Relaxed structures from a DFT study of interstitial H near the interface of Si2N2O on Si(001)

They can include metastable forms and reference structures, such as a clean host or a free molecule. Learned potentials proposed many of the starting structures, and made any amorphous part.

A periodic cell (H8N50O25Si161), relaxed in r2SCAN:
244
Lattice="11.5491 0 0 0 11.5491 0 -0.0578 0.2343 28.0609" pbc="T T T"
O 7.346 7.478 0.097
N 11.331 0.224 0.18
N 3.517 3.282 0.39
Si 9.476 3.924 0.722
Si 6.534 11.487 0.672
Si 1.383 0.282 0.925
Si 5.117 3.684 0.936
Si 5.883 7.626 0.863
Si 1.356 7.722 0.895
Si 9.697 0.096 0.989
Si 10.472 7.801 0.991
Si 2.099 3.979 1.184
Si 1.893 9.761 2.046
Si 5.829 1.802 2.12
Si 9.612 5.874 2.087
Si 5.957 9.642 2.092
Si 9.53 2.065 2.246
Si 5.585 5.707 2.187
Si 9.754 9.67 2.252
Si 1.675 2.043 2.438
Si 1.921 5.958 2.373
Si 3.897 9.749 3.38
Si 3.819 1.91 3.498
Si 7.638 5.816 3.454
Si 7.636 1.99 3.6
Si 11.468 5.767 3.602
Si 7.781 9.617 3.567
Si 0.087 9.732 3.621
Si 3.828 5.926 3.695
Si 11.354 2.037 3.752
Si 3.834 3.88 4.874
Si 7.672 3.94 4.902
Si 7.679 7.707 4.917
Si 11.529 7.757 4.924
Si 3.867 7.894 4.92
Si 3.83 11.586 4.891
Si 7.702 11.579 4.913
Si 11.51 0.066 5.015
Si 11.473 3.944 5.055
Si 1.925 0.073 6.298
Si 5.76 0.062 6.259
Si 1.927 3.898 6.274
Si 5.743 3.941 6.254
Si 9.54 3.939 6.344
Si 9.6 7.749 6.304
Si 1.923 7.787 6.275
Si 5.767 7.806 6.306
Si 9.578 11.593 6.341
Si 5.761 2.014 7.611
Si 1.939 5.831 7.616
Si 5.735 5.846 7.643
Si 1.921 2.001 7.653
Si 9.58 1.998 7.669
Si 9.585 5.844 7.697
Si 1.898 9.702 7.659
Si 5.763 9.728 7.669
Si 9.576 9.676 7.692
Si 3.846 2.033 8.994
Si 7.656 2.016 9.016
Si 11.529 2.009 8.999
Si 0.011 5.809 8.987
Si 3.822 5.826 9.018
Si 7.649 5.842 9.035
Si -0.019 9.698 9.025
Si 3.829 9.724 9.023
Si 7.657 9.728 9.062
Si 0.007 7.731 10.327
Si 3.826 7.765 10.335
Si -0.018 0.104 10.367
Si 3.836 0.139 10.367
Si 7.659 0.131 10.408
Si -0.005 3.909 10.402
Si 3.817 3.914 10.42
Si 7.66 3.912 10.418
Si 7.643 7.773 10.367
Si 9.616 7.743 11.641
Si 9.612 0.123 11.729
Si 1.913 0.181 11.724
Si 5.718 7.737 11.716
Si 1.92 7.773 11.699
Si 5.727 0.146 11.772
Si 1.894 3.913 11.82
Si 5.732 3.896 11.797
Si 9.612 3.909 11.767
Si 9.625 9.674 12.948
Si 5.696 9.697 12.982
Si 1.909 9.761 12.954
Si 5.74 5.828 13.125
Si 1.923 5.887 13.121
Si 9.578 5.876 13.065
Si 9.657 1.999 13.181
Si 1.89 2.013 13.266
Si 5.72 2.027 13.259
Si 7.665 9.558 14.204
Si 3.779 9.726 14.337
Si 0.002 9.858 14.275
Si 11.495 6.016 14.396
Si 7.734 1.959 14.531
Si 3.845 5.818 14.525
Si 7.676 5.793 14.471
Si 3.791 2.008 14.713
Si 11.516 2.067 14.695
Si 7.663 11.384 15.59
Si 3.771 7.836 15.715
Si 7.586 7.766 15.732
Si -0.024 8.034 15.66
Si 7.823 3.911 15.909
Si 0.006 4.215 15.855
Si 3.802 11.466 15.913
Si 11.448 11.524 15.942
Si 3.792 4.017 16.105
Si 9.548 8.244 16.891
Si 5.851 10.701 16.892
Si 1.85 7.909 17.073
Si 5.638 8.179 17.071
Si 5.892 3.688 17.223
Si 9.374 11.135 17.159
Si 9.742 4.449 17.322
Si 1.834 11.148 17.27
Si 1.785 4.667 17.358
O 9.301 1.023 17.996
N 1.694 6.351 17.981
N 1.898 9.492 17.982
N 9.1 9.611 18.044
N 6.11 2.208 18.252
H 10.082 3.369 18.27
O 5.291 7.265 18.434
O 1.455 3.482 18.482
Si 9.782 6.619 18.456
N 1.952 0.694 18.622
N 6.298 4.708 18.625
Si 6.172 0.51 18.713
N 8.26 7.179 19.076
Si 5.457 5.971 19.433
Si 8.874 1.478 19.479
Si 1.757 2.241 19.461
Si 6.678 3.281 19.487
Si 8.299 8.869 19.471
N 11.041 7.138 19.582
N 4.867 11.228 19.589
Si 3.335 0.376 19.714
Si 1.134 6.578 19.661
Si 1.659 9.512 19.693
N 7.516 0.497 19.869
H 7.892 6.686 19.883
O 6.813 9.404 19.936
N 3.415 2.088 19.967
N 8.277 3.039 19.953
N 4.087 5.118 20.027
O 0.086 9.738 20.064
N 2.102 7.978 20.323
O 10.165 1.214 20.428
Si 4.191 3.45 20.643
N 1.289 5.289 20.643
N 2.537 10.679 20.633
Si 10.861 8.445 20.695
Si 5.496 10.021 20.739
O 5.773 3.118 20.844
O 6.263 6.482 20.818
N 9.235 8.82 20.932
N 0.929 2.343 21.083
Si 2.813 5.38 21.217
N 4.716 8.598 21.433
Si 7.475 0.358 21.581
Si 10.871 2.093 21.597
Si 8.452 3.284 21.67
O 10.063 3.503 21.799
Si 3.054 8.099 21.785
N 3.2 3.853 21.942
N 5.995 11.172 21.976
H 7.723 4.463 22.115
Si 5.902 7.464 22.082
O -0.035 8.197 22.175
Si 1.717 3.217 22.349
Si 2.413 10.764 22.305
N 8.685 10.993 22.342
N 8.025 1.792 22.48
N 3.011 6.54 22.482
Si 8.679 9.305 22.467
N 7.162 8.489 22.73
O 3.572 11.725 22.824
O 1.054 11.387 22.893
N 2.585 9.233 22.995
Si 5.118 0.337 23.23
N 10.726 1.425 23.229
H 5.976 2.596 23.307
Si 9.104 0.731 23.404
N 5.134 2.051 23.427
N 5.38 6.4 23.447
N 0.863 4.239 23.47
H 6.768 8.842 23.604
Si 11.091 8.068 23.726
N 2.113 2.22 23.826
Si 0.741 1.048 23.913
Si 3.771 6.001 23.937
O 7.945 6.078 23.868
N 9.731 9.129 23.907
N 10.531 6.49 23.951
Si 3.843 2.657 24.33
Si 11.283 5.051 24.326
N 3.493 4.355 24.532
Si 6.516 5.991 24.603
Si 2.175 9.33 24.647
Si 9.202 5.947 24.829
N 0.86 8.171 24.847
N 5.438 11.346 24.813
Si 1.854 3.926 24.9
N 8.519 11.579 24.912
N 9.86 4.348 25.003
H 1.701 10.64 24.968
H 5.238 10.4 25.111
O 6.539 4.491 25.228
Si 9.214 10.046 25.271
N 3.226 6.822 25.366
O 0.608 0.75 25.491
N 0.84 5.369 25.76
Si 1.538 6.94 25.832
O 6.436 7.139 25.765
O 3.415 9.32 25.775
N 4.063 2.018 25.948
Si 5.414 0.968 26.052
N 6.85 1.964 26.141
O 8.102 9.2 26.123
O 8.916 6.682 26.25
N 9.797 1.747 26.339
O 10.438 10.508 26.255
Si 8.251 0.99 26.371
N 1.635 3.142 26.419
Si 9.751 3.443 26.441
Si 10.986 0.488 26.559
Si 6.865 3.633 26.59
Si 7.703 7.716 26.603
Si 3.539 7.945 26.647
Si 2.952 2.358 27.201
Si 0.809 4.358 27.317
N 8.36 3.893 27.358
N 1.976 7.596 27.377
O 5.436 11.678 27.459
O 5.762 4.224 27.575
H 10.017 8.186 27.639
N 10.768 4.036 27.682
O 4.697 8.015 27.736
O 2.441 0.936 27.84
N 8.137 0.292 28.003

A periodic cell (H17N100O50Si322, charge +1), relaxed in HSE06:
489
Lattice="11.5491 11.5491 0 -11.5491 11.5491 0 -0.0578 0.2343 28.0609" pbc="T T T"
O -4.191 7.476 0.094
O 7.318 7.479 0.08
N -0.224 11.77 0.155
N 11.334 11.752 0.201
N -8.026 14.824 0.415
N 3.508 14.867 0.367
Si -2.057 3.915 0.745
Si -5.003 11.486 0.675
Si 6.54 11.493 0.691
Si -2.046 15.45 0.725
Si -5.654 7.617 0.861
Si 5.864 7.632 0.855
Si 1.349 7.729 0.901
Si -10.164 11.825 0.945
Si 1.38 11.868 0.884
Si 5.101 15.236 0.943
Si 1.359 19.29 0.913
Si -1.082 7.796 1.017
Si -1.845 11.644 0.973
Si 9.7 11.637 1.009
Si -6.424 15.222 0.962
Si -1.078 19.344 1.012
Si 2.08 15.552 1.143
Si 2.11 3.975 1.205
Si 1.895 9.785 2.023
Si -1.933 5.866 2.108
Si -5.586 9.636 2.092
Si 5.956 9.641 2.099
Si -9.658 9.764 2.074
Si -5.718 13.338 2.139
Si 5.818 13.355 2.13
Si -1.928 17.406 2.094
Si 5.585 5.71 2.191
Si 5.587 17.253 2.197
Si -2.016 2.057 2.264
Si -1.792 9.677 2.256
Si -2.016 13.601 2.252
Si -1.795 21.212 2.271
Si 1.922 5.965 2.379
Si 1.676 13.616 2.411
Si 1.918 17.51 2.371
Si 1.677 2.039 2.453
Si -7.645 9.746 3.388
Si 3.892 9.751 3.374
Si -3.912 5.809 3.465
Si -7.729 13.45 3.508
Si 3.806 13.458 3.492
Si -3.908 17.36 3.453
Si -0.076 5.765 3.611
Si -3.765 9.614 3.57
Si 7.777 9.61 3.576
Si 0.096 9.739 3.611
Si -3.907 13.53 3.607
Si 7.63 13.539 3.605
Si -0.076 17.314 3.606
Si 0.084 21.279 3.639
Si 3.829 5.925 3.698
Si -0.184 13.583 3.744
Si 3.824 17.474 3.695
Si -0.193 2.033 3.767
Si -3.876 3.935 4.912
Si -3.868 7.705 4.919
Si -0.016 7.762 4.919
Si -7.684 7.889 4.924
Si 3.864 7.896 4.918
Si -7.717 11.579 4.901
Si -3.846 11.572 4.919
Si 3.825 11.586 4.887
Si 7.699 11.576 4.914
Si -7.714 15.425 4.875
Si 3.832 15.425 4.87
Si -3.877 15.485 4.903
Si -3.87 19.248 4.92
Si -0.021 19.299 4.931
Si -0.033 11.616 5.011
Si 11.509 11.612 5.028
Si -0.071 3.942 5.064
Si -0.071 15.487 5.053
Si -2.006 3.936 6.348
Si 1.932 3.892 6.278
Si -1.945 7.749 6.299
Si -5.781 7.8 6.306
Si 1.922 7.784 6.274
Si 5.765 7.801 6.303
Si -9.624 11.615 6.304
Si -5.787 11.605 6.264
Si -1.965 11.589 6.336
Si 1.925 11.618 6.297
Si 5.755 11.607 6.255
Si 9.574 11.59 6.343
Si 1.929 15.441 6.272
Si -5.804 15.485 6.253
Si -2.006 15.484 6.34
Si 5.741 15.484 6.253
Si -1.95 19.293 6.305
Si 1.922 19.33 6.278
Si 1.939 5.827 7.615
Si 5.733 5.841 7.64
Si -5.789 13.557 7.611
Si 5.76 13.557 7.609
Si 1.938 17.373 7.615
Si 5.735 17.389 7.641
Si -1.963 5.843 7.694
Si -5.787 9.721 7.67
Si -1.971 9.674 7.688
Si 1.897 9.698 7.657
Si 5.761 9.723 7.665
Si 9.573 9.671 7.691
Si -9.627 13.543 7.656
Si -1.968 13.542 7.665
Si 1.922 13.545 7.652
Si 9.581 13.542 7.67
Si -1.964 17.386 7.695
Si 1.896 21.244 7.661
Si -0.02 2 8.998
Si -3.9 5.837 9.029
Si 0.01 5.802 8.983
Si 3.822 5.82 9.015
Si -7.722 9.717 9.021
Si -0.019 9.693 9.022
Si 3.828 9.718 9.019
Si -7.702 13.574 8.994
Si -3.892 13.558 9.012
Si -0.02 13.554 8.994
Si 3.847 13.575 8.991
Si 7.657 13.558 9.012
Si -3.902 17.384 9.029
Si 0.009 17.351 8.984
Si 3.822 17.369 9.015
Si -0.022 21.239 9.024
Si -3.89 9.721 9.056
Si 7.655 9.721 9.057
Si 0.006 7.725 10.321
Si 3.826 7.759 10.331
Si 0.004 19.272 10.324
Si 3.823 19.307 10.331
Si -0.02 0.093 10.365
Si -0.007 3.9 10.398
Si -3.904 7.767 10.361
Si 7.643 7.766 10.361
Si -0.019 11.649 10.36
Si -7.715 11.679 10.365
Si -3.892 11.672 10.404
Si 3.838 11.68 10.362
Si 7.662 11.672 10.404
Si -7.735 15.457 10.416
Si -3.89 15.454 10.412
Si -0.007 15.451 10.398
Si 3.816 15.457 10.415
Si 7.661 15.454 10.412
Si -1.933 7.732 11.635
Si -1.936 19.282 11.637
Si -5.831 7.734 11.705
Si 5.719 7.732 11.708
Si 1.918 7.765 11.691
Si -9.639 11.716 11.72
Si -1.939 11.666 11.719
Si 1.913 11.724 11.714
Si 9.612 11.657 11.727
Si 1.917 19.312 11.693
Si -1.938 3.896 11.761
Si 1.892 3.902 11.813
Si -5.825 11.685 11.768
Si 5.731 11.689 11.764
Si -5.818 15.437 11.789
Si 5.733 15.439 11.787
Si -1.94 15.45 11.76
Si 1.893 15.454 11.812
Si -1.926 9.667 12.934
Si 1.908 9.754 12.941
Si -9.644 9.747 12.952
Si -5.859 9.687 12.982
Si 5.706 9.691 12.975
Si -1.923 21.208 12.95
Si -1.971 5.863 13.057
Si 1.919 5.877 13.11
Si -5.807 17.37 13.114
Si -1.977 17.416 13.06
Si 1.921 17.427 13.114
Si 5.742 17.375 13.108
Si -1.894 1.985 13.176
Si -1.898 13.541 13.173
Si -5.832 13.566 13.249
Si 5.721 13.569 13.248
Si -9.665 13.547 13.258
Si 1.888 13.553 13.257
Si 7.669 9.548 14.206
Si -3.884 9.557 14.189
Si -7.779 9.705 14.338
Si 3.784 9.724 14.315
Si -0.001 9.852 14.258
Si 0.002 21.385 14.28
Si -0.053 5.999 14.389
Si -0.057 17.554 14.387
Si -3.877 5.788 14.455
Si 3.844 5.808 14.506
Si -3.822 13.502 14.522
Si 7.73 13.496 14.521
Si -3.879 17.336 14.466
Si 3.85 17.36 14.506
Si -0.036 2.044 14.688
Si -7.764 13.534 14.698
Si 3.792 13.548 14.698
Si -0.036 13.606 14.68
Si -0.027 8.025 15.638
Si -3.891 11.378 15.581
Si 7.661 11.374 15.591
Si -3.957 7.765 15.71
Si 3.792 7.833 15.683
Si 7.594 7.756 15.736
Si 3.772 19.363 15.719
Si -0.023 19.559 15.668
Si -0.001 4.192 15.849
Si -0.002 15.754 15.845
Si -3.739 3.903 15.889
Si -7.753 11.447 15.91
Si -0.109 11.516 15.927
Si 3.805 11.457 15.897
Si -3.745 15.452 15.901
Si -0.106 23.051 15.945
Si 3.793 3.996 16.075
Si 3.808 15.561 16.081
Si -2.003 8.253 16.875
Si -5.7 10.694 16.885
Si 5.847 10.691 16.891
Si -1.998 19.782 16.908
Si 1.868 7.918 17.016
Si -5.896 8.182 17.049
Si 5.641 8.174 17.061
Si -2.18 11.137 17.148
Si 1.851 19.427 17.085
Si 1.834 11.138 17.24
Si 9.369 11.128 17.162
Si -5.675 15.216 17.219
Si 5.899 15.221 17.225
Si -1.825 4.444 17.299
Si 1.795 4.627 17.328
Si -9.716 11.119 17.271
Si -1.823 15.986 17.307
Si 1.799 16.203 17.321
N 1.728 6.34 17.938
N 1.9 9.482 17.959
N -2.446 9.609 18.03
N 9.098 9.601 18.047
O -2.263 12.561 17.999
O 9.301 12.56 18.008
N 1.686 17.863 18.027
N 1.908 21.008 17.989
H -1.512 3.387 18.28
N -5.462 13.745 18.257
N 6.101 13.747 18.262
H -1.492 14.916 18.268
Si -1.776 6.618 18.418
O 5.269 7.248 18.416
O -6.214 7.265 18.415
O 1.48 3.49 18.515
O 1.496 15.061 18.481
Si -1.785 18.144 18.461
N -9.597 12.221 18.625
N 1.95 12.224 18.601
N -5.302 16.238 18.628
N 6.313 16.242 18.622
Si -5.388 12.046 18.717
Si 6.173 12.049 18.719
N -3.275 7.178 19.075
N -3.297 18.719 19.082
Si 5.421 5.964 19.42
Si 1.738 13.771 19.417
Si 5.509 17.53 19.413
Si 1.757 2.214 19.463
Si 1.163 6.674 19.54
Si -3.239 8.871 19.457
Si 8.297 8.861 19.47
Si -2.696 13.012 19.48
Si 8.866 13.019 19.486
Si -4.892 14.817 19.488
Si 6.65 14.816 19.505
N -0.496 7.125 19.557
N -6.685 11.209 19.594
N 4.873 11.228 19.599
N -0.53 18.601 19.642
Si 1.673 9.52 19.668
Si -8.221 11.888 19.715
Si 3.336 11.918 19.702
Si 1.114 18.11 19.679
Si 1.661 21.008 19.691
H -3.628 6.692 19.892
O -4.718 9.407 19.934
O 6.811 9.391 19.934
N -4.054 12.042 19.874
N 7.516 12.033 19.874
H -3.686 18.229 19.879
N 4.018 5.114 20.011
N -8.146 13.602 19.983
N 3.383 13.62 19.959
N -3.293 14.577 19.95
N 8.253 14.572 19.969
N 4.115 16.692 19.991
O 0.088 21.209 20.043
O 0.106 9.713 20.065
N 2.127 7.97 20.285
N 2.11 19.463 20.342
O -1.426 12.723 20.441
O 10.164 12.768 20.43
N 1.291 5.365 20.595
N -9.021 10.631 20.624
N 2.553 10.664 20.613
Si -7.384 14.975 20.63
Si -0.686 8.433 20.684
Si -6.028 10.021 20.745
Si 5.506 10.019 20.747
Si 4.128 14.98 20.656
Si -0.702 19.954 20.718
O -5.274 6.479 20.82
O 6.215 6.459 20.808
O -5.805 14.685 20.843
O 5.719 14.681 20.844
N 1.345 16.868 20.78
N -2.303 8.815 20.917
N 0.814 14.046 20.932
N -2.319 20.357 20.933
N 0.928 2.347 21.096
H 0.505 5.353 21.231
Si 3.002 17.03 21.233
Si 2.846 5.372 21.26
N -6.81 8.598 21.428
N 4.715 8.592 21.438
Si -0.683 2.077 21.612
Si -4.062 11.898 21.589
Si 7.49 11.889 21.584
Si -0.698 13.619 21.582
Si -3.099 3.264 21.677
Si -3.108 14.816 21.669
O -1.482 3.498 21.792
Si 3.058 8.107 21.774
O -1.499 15.043 21.78
Si 1.347 15.456 21.785
Si 3.09 19.682 21.8
N 3.162 3.837 21.925
N 3.064 15.438 21.871
N 6.022 11.141 21.988
N -5.543 11.167 21.986
H -3.826 4.44 22.132
Si -5.636 7.452 22.097
Si 5.898 7.451 22.081
H -3.845 15.991 22.111
O -0.046 8.112 22.152
O -0.037 19.737 22.189
Si -9.133 10.764 22.297
Si 2.425 10.766 22.289
N -2.85 10.981 22.337
N 8.699 10.978 22.347
Si 1.743 3.114 22.412
N 2.995 6.538 22.486
Si -2.86 9.297 22.458
Si 8.68 9.291 22.474
N -3.511 13.326 22.481
N 8.045 13.321 22.482
N 3.077 18.135 22.507
N -4.37 8.472 22.728
N 7.167 8.46 22.727
O -7.969 11.748 22.749
O 1.086 11.441 22.831
O 3.616 11.66 22.824
O -10.489 11.382 22.889
N -8.942 9.249 22.996
N 2.538 9.22 22.964
N -0.814 1.412 23.238
Si -6.437 11.89 23.225
Si 5.146 11.856 23.247
N -0.796 12.969 23.202
N 5.371 6.389 23.445
Si -2.411 12.27 23.398
Si 9.11 12.262 23.416
N -6.422 13.604 23.432
N 5.164 13.568 23.388
H -5.563 14.13 23.369
H 6.032 14.082 23.377
N 0.806 15.818 23.435
N 0.872 4.207 23.466
N -6.157 6.393 23.467
H -4.738 8.797 23.621
H 6.791 8.773 23.62
Si -0.467 8.028 23.714
Si -0.459 19.619 23.748
Si 0.738 1.012 23.939
O -3.592 6.044 23.871
N -1.011 6.444 23.947
N -1.806 9.107 23.889
Si 0.816 12.645 23.88
N -9.42 13.723 23.863
O -3.615 17.589 23.863
N -1.822 20.679 23.912
Si 3.773 6.001 23.955
N 2.197 13.689 23.951
Si 3.782 17.523 23.984
N -1.03 18.048 23.954
Si -0.261 5.011 24.347
Si 3.869 14.151 24.298
Si -7.692 14.195 24.373
N 3.501 15.865 24.436
Si -0.238 16.648 24.426
N 3.49 4.345 24.515
Si -5.016 5.975 24.616
Si 2.136 9.315 24.622
Si -5.035 17.529 24.608
Si 1.892 15.241 24.67
Si 2.202 20.882 24.651
Si -2.342 5.914 24.839
N 0.852 8.13 24.825
N -6.149 11.352 24.81
N 5.455 11.353 24.841
Si -2.354 17.482 24.827
N 0.874 19.756 24.845
Si 1.864 3.933 24.923
H 1.621 10.616 24.919
N -3.019 11.565 24.897
N 8.531 11.58 24.922
N -1.677 4.32 25.024
H -9.759 10.671 24.959
N -1.68 15.901 25.022
H -6.357 10.41 25.11
H 5.248 10.415 25.153
Si -2.323 10.032 25.259
Si 9.209 10.04 25.28
O -5.026 16.044 25.259
O 6.559 16.036 25.257
N 3.22 6.812 25.373
O 0.571 12.277 25.442
N 3.203 18.339 25.398
O -10.949 12.261 25.507
O 6.422 7.153 25.739
O 3.373 9.313 25.747
N 0.856 5.34 25.758
Si 1.534 6.926 25.834
O -5.089 7.13 25.764
O -8.093 9.288 25.751
N 0.68 17.065 25.868
Si 1.51 18.523 25.872
N -7.471 13.575 25.979
N 4.129 13.621 25.966
O -3.429 9.179 26.102
O 8.09 9.197 26.114
Si -6.125 12.514 26.06
Si 5.431 12.533 26.079
N -4.691 13.506 26.131
O -2.618 6.668 26.247
N 6.878 13.512 26.157
O -2.665 18.227 26.238
O -1.113 10.489 26.251
N -1.758 13.286 26.316
N 1.644 14.789 26.335
O -1.125 22.04 26.274
N 1.654 3.135 26.428
Si -3.292 12.527 26.362
Si 8.264 12.53 26.394
N 9.812 13.279 26.359
Si -1.788 14.98 26.449
Si -1.786 3.422 26.47
Si -0.569 12.028 26.529
Si -3.828 7.705 26.604
Si 3.515 7.957 26.645
Si 10.982 12.011 26.585
Si -4.67 15.17 26.608
Si 6.881 15.175 26.618
Si -3.864 19.264 26.592
Si 3.546 19.48 26.656
Si 2.945 13.977 27.146
Si -8.587 13.903 27.233
Si 0.823 4.338 27.336
Si 0.802 15.958 27.257
N -3.169 3.882 27.381
N 1.956 7.594 27.371
N -3.177 15.424 27.371
N 1.983 19.206 27.393
O -6.098 11.674 27.46
O 5.453 11.681 27.475
O -5.772 15.736 27.603
O 5.797 15.772 27.611
N -0.764 4.023 27.699
O -6.837 7.99 27.734
O 4.673 8.031 27.73
H -1.54 8.162 27.664
N -0.76 15.527 27.695
H -1.547 19.714 27.663
O 2.403 12.56 27.787
O -9.11 12.483 27.858
N -3.408 11.838 27.997
N 8.145 11.838 28.023
